Relaxed structures: Pm-3m NdCd(110) on P213 FeSi(110)

4 cells of NdCd(110) on 3 of FeSi(110), with [001] along [1-11]; the film is strained by −0.4% and −0.4% in the plane and +0.5% along its normal. The learned potential PET-MAD placed the film on the substrate, for up to three pairs of terminations. DFT then relaxed up to 6 Å on each side of the interface, with the rest of the substrate held and the rest of the film rigid, and the same atoms of each slab alone.

The interface (20 Cd, 96 Fe, 20 Nd and 96 Si atoms), relaxed in r2SCAN+rVV10:
232
Lattice="4.3987 6.2207 0 -8.7973 6.2207 0 0 0 51.2" pbc="T T F"
Si -6.142 6.091 6.85
Si -1.744 6.091 6.85
Si 2.655 6.091 6.85
Si -2.653 3.682 7.445
Si 1.746 3.682 7.445
Fe -3.933 5.555 7.425
Fe 0.466 5.555 7.425
Si -2.653 9.903 7.445
Fe -3.933 11.775 7.425
Fe -0.473 3.19 8.076
Fe -4.872 9.41 8.076
Fe -0.473 9.41 8.076
Fe -7.068 7.746 8.236
Fe -2.67 7.746 8.236
Fe 1.729 7.746 8.236
Si -0.42 1.023 8.761
Si -4.818 7.244 8.761
Si -0.42 7.244 8.761
Fe -6.097 5.338 8.984
Fe -1.699 5.338 8.984
Fe 2.7 5.338 8.984
Si -3.991 4.687 9.511
Si 0.408 4.687 9.511
Si -3.991 10.908 9.511
Si -1.794 3.083 9.884
Si -6.192 9.303 9.884
Si -1.793 9.303 9.884
Fe 0.481 2.402 10.451
Si -6.997 6.806 10.457
Si -2.598 6.806 10.457
Si 1.801 6.806 10.457
Fe -3.917 8.622 10.451
Fe 0.481 8.622 10.451
Fe -4.89 6.226 11.167
Fe -0.491 6.226 11.167
Fe 3.907 6.226 11.167
Fe -2.691 4.657 11.333
Fe 1.708 4.657 11.333
Fe -2.691 10.878 11.333
Fe -1.706 2.252 12.009
Si -4.803 4.094 12.013
Si -0.405 4.094 12.013
Fe -6.105 8.473 12.009
Fe -1.706 8.473 12.009
Si -4.803 10.314 12.013
Si 0.401 1.555 12.573
Si -3.997 7.776 12.573
Si 0.401 7.776 12.573
Si -6.197 6.221 12.993
Si -1.798 6.221 12.993
Si 2.601 6.221 12.993
Si -2.601 3.678 13.561
Si 1.798 3.678 13.561
Fe -3.902 5.518 13.561
Fe 0.497 5.518 13.561
Si -2.601 9.899 13.561
Fe -3.902 11.739 13.561
Fe -0.497 3.11 14.263
Fe -4.895 9.331 14.263
Fe -0.497 9.331 14.263
Fe -7.095 7.776 14.414
Fe -2.696 7.776 14.414
Fe 1.703 7.776 14.414
Si -0.401 0.988 15.116
Fe -6.101 5.368 15.116
Fe -1.703 5.368 15.116
Fe 2.696 5.368 15.116
Si -4.8 7.208 15.116
Si -0.401 7.208 15.116
Si -3.997 4.665 15.684
Si 0.401 4.665 15.684
Si -3.997 10.886 15.684
Si -1.798 3.11 16.104
Si -6.197 9.331 16.104
Si -1.798 9.331 16.104
Fe 0.497 2.408 16.671
Si -6.999 6.788 16.671
Si -2.601 6.788 16.671
Si 1.798 6.788 16.671
Fe -3.902 8.629 16.671
Fe 0.497 8.629 16.671
Fe -4.895 6.221 17.374
Fe -0.497 6.221 17.374
Fe 3.902 6.221 17.374
Fe -2.696 4.665 17.524
Fe 1.703 4.665 17.524
Fe -2.696 10.886 17.524
Fe -1.703 2.257 18.226
Si -4.8 4.098 18.226
Si -0.401 4.098 18.226
Fe -6.101 8.478 18.226
Fe -1.703 8.478 18.226
Si -4.8 10.319 18.226
Si 0.401 1.555 18.794
Si -3.997 7.776 18.794
Si 0.401 7.776 18.794
Si -6.197 6.221 19.214
Si -1.798 6.221 19.214
Si 2.601 6.221 19.214
Si -2.601 3.678 19.782
Si 1.798 3.678 19.782
Fe -3.902 5.518 19.782
Fe 0.497 5.518 19.782
Si -2.601 9.899 19.782
Fe -3.902 11.739 19.782
Fe -0.497 3.11 20.484
Fe -4.895 9.331 20.484
Fe -0.497 9.331 20.484
Fe -7.095 7.776 20.635
Fe -2.696 7.776 20.635
Fe 1.703 7.776 20.635
Si -0.401 0.988 21.337
Fe -6.101 5.368 21.337
Fe -1.703 5.368 21.337
Fe 2.696 5.368 21.337
Si -4.8 7.208 21.337
Si -0.401 7.208 21.337
Si -3.997 4.665 21.904
Si 0.401 4.665 21.904
Si -3.997 10.886 21.904
Si -1.798 3.11 22.324
Si -6.197 9.331 22.324
Si -1.798 9.331 22.324
Fe 0.497 2.408 22.892
Si -6.999 6.788 22.892
Si -2.601 6.788 22.892
Si 1.798 6.788 22.892
Fe -3.902 8.629 22.892
Fe 0.497 8.629 22.892
Fe -4.895 6.221 23.594
Fe -0.497 6.221 23.594
Fe 3.902 6.221 23.594
Fe -2.696 4.665 23.745
Fe 1.703 4.665 23.745
Fe -2.696 10.886 23.745
Fe -1.703 2.257 24.447
Si -4.8 4.098 24.447
Si -0.401 4.098 24.447
Fe -6.101 8.478 24.447
Fe -1.703 8.478 24.447
Si -4.8 10.319 24.447
Si 0.401 1.555 25.015
Si -3.997 7.776 25.015
Si 0.401 7.776 25.015
Si -6.197 6.221 25.435
Si -1.798 6.221 25.435
Si 2.601 6.221 25.435
Si -2.603 3.678 26.007
Si 1.789 3.682 26.005
Fe -3.901 5.521 25.994
Fe 0.491 5.521 26.003
Si -2.605 9.899 26
Fe -3.902 11.741 25.992
Fe -0.491 3.116 26.681
Fe -4.894 9.336 26.682
Fe -0.491 9.334 26.683
Fe -7.088 7.77 26.845
Fe -2.691 7.771 26.849
Fe 1.705 7.768 26.852
Si -0.406 0.967 27.544
Fe -6.102 5.371 27.548
Fe -1.706 5.371 27.556
Fe 2.672 5.359 27.55
Si -4.792 7.196 27.565
Si -0.401 7.195 27.584
Si -3.993 4.689 28.119
Si -3.989 10.912 28.121
Si 0.402 4.692 28.16
Si -1.772 3.077 28.509
Si -6.207 9.337 28.51
Si -1.79 9.356 28.497
Fe 0.497 2.422 29.043
Fe -3.889 8.665 29.039
Fe 0.507 8.64 29.073
Si -2.619 6.74 29.22
Si -6.99 6.774 29.165
Si 1.777 6.75 29.261
Fe 3.903 6.207 29.753
Fe -4.884 6.285 29.85
Fe -2.697 4.572 29.916
Fe -0.508 6.26 29.893
Fe 1.706 4.588 29.991
Fe -2.668 10.845 29.967
Si -4.804 10.311 30.542
Si -4.836 4.131 30.556
Fe -1.686 8.456 30.587
Fe -1.692 2.306 30.68
Si -0.456 4.163 30.665
Fe -6.145 8.513 30.689
Si 0.443 1.495 31.048
Si -3.947 7.956 31.114
Si 0.494 7.915 31.201
Nd -2.992 5.664 32.453
Cd -6.406 6.293 32.474
Nd 3.063 6.007 32.569
Nd -1.714 9.301 33.071
Cd -0.068 6.182 33.158
Cd -2.542 2.668 33.334
Nd 0.69 3.077 33.273
Cd -4.942 9.101 33.274
Cd -4.459 4.635 35.539
Cd -2.727 7.329 35.609
Cd -0.579 1.135 35.663
Cd 2.132 4.652 35.701
Nd -5.985 7.515 35.731
Nd -3.435 10.639 35.675
Nd -1.268 4.372 35.783
Nd 0.57 7.612 35.852
Cd -2.541 2.874 38.444
Nd 0.758 2.874 38.444
Cd -6.939 5.985 38.444
Nd -3.64 5.985 38.444
Cd -0.342 5.985 38.444
Nd 2.957 5.985 38.444
Cd -4.74 9.095 38.444
Nd -1.441 9.095 38.444
Nd -1.441 4.419 41.148
Nd -5.839 7.53 41.148
Nd 0.759 7.53 41.148
Nd -3.64 10.64 41.148
Cd -0.338 1.317 41.471
Cd -4.737 4.427 41.471
Cd 1.861 4.427 41.471
Cd -2.538 7.538 41.471
Cd -2.528 2.864 43.854
Cd -6.927 5.975 43.854
Cd -0.329 5.975 43.854
Cd -4.728 9.085 43.854
Nd 0.771 2.864 44.163
Nd -3.628 5.974 44.163
Nd 2.97 5.974 44.163
Nd -1.429 9.084 44.163

The strained slab of Pm-3m NdCd(110) alone (20 Cd and 20 Nd atoms), relaxed in r2SCAN+rVV10:
40
Lattice="4.3987 6.2207 0 -8.7973 6.2207 0 0 0 25.6" pbc="T T F"
Cd -2.329 2.753 7.435
Cd -6.855 5.682 7.436
Cd -0.257 5.681 7.434
Cd -4.529 8.972 7.437
Nd 0.958 2.625 7.533
Nd -3.538 5.806 7.5
Nd 3.058 5.806 7.499
Nd -1.242 8.846 7.535
Cd -0.282 1.129 10.123
Nd -1.333 4.247 10.119
Cd -4.641 4.292 10.123
Cd 1.957 4.292 10.123
Cd -2.482 7.349 10.125
Nd -5.769 7.381 10.059
Nd 0.83 7.381 10.059
Nd -3.532 10.467 10.118
Cd -2.428 2.687 12.81
Nd 0.871 2.687 12.81
Cd -6.827 5.798 12.81
Nd -3.528 5.798 12.81
Cd -0.229 5.798 12.81
Nd 3.07 5.798 12.81
Cd -4.627 8.908 12.81
Nd -1.328 8.908 12.81
Nd -1.328 4.232 15.513
Nd -5.726 7.342 15.513
Nd 0.871 7.342 15.513
Nd -3.527 10.453 15.513
Cd -0.225 1.13 15.836
Cd -4.624 4.24 15.836
Cd 1.974 4.24 15.836
Cd -2.425 7.351 15.836
Cd -2.416 2.677 18.219
Cd -6.814 5.787 18.219
Cd -0.216 5.787 18.219
Cd -4.615 8.898 18.219
Nd 0.883 2.676 18.528
Nd -3.515 5.787 18.528
Nd 3.083 5.787 18.528
Nd -1.316 8.897 18.528
